Relaxed crystal structures

Ti6O2N (P-31m), relaxed in r2SCAN:
{"group": "P-31m", "cell": {"a": 5.139, "c": 4.765}, "sites": [["Ti", "6k", 0.3312, 0, 0.2562], ["O", "2c", "1/3", "2/3", 0], ["N", "1b", 0, 0, 0.5]]}

Ti8ON4 (P-4m2), relaxed in r2SCAN:
{"group": "P-4m2", "cell": {"a": 4.19, "c": 8.52}, "sites": [["Ti", "2e", 0, 0, 0.2495], ["Ti", "2f", 0.5, 0.5, 0.2566], ["Ti", "2g", 0, 0.5, 0.0122], ["Ti", "2g", 0, 0.5, 0.484], ["O", "1a", 0, 0, 0], ["N", "1c", 0.5, 0.5, 0.5], ["N", "1d", 0, 0, 0.5], ["N", "2g", 0, 0.5, 0.2497]]}
